Relaxed surfaces of ZrSn2Se4 (R-3m)

Miller indices refer to the conventional cell with roughly a = 3.8 Å, c = 43.0 Å. A slab's termination, or an adsorbate's site, needn't be the most stable one. Unless it was free, the lattice is the bulk crystal's, which may come from another functional.

A (0001) slab (4 Se, 2 Sn and 1 Zr atoms), relaxed in r2SCAN+rVV10:
7
Lattice="3.8392 0 0 -1.9196 3.3249 0 0 0 27.1683" pbc="T T F"
Se 0 0 7.407
Sn 0 2.217 8.956
Se 1.92 1.108 12.027
Zr 0 0 13.584
Se 0 2.217 15.142
Sn 1.92 1.108 18.213
Se 0 0 19.761
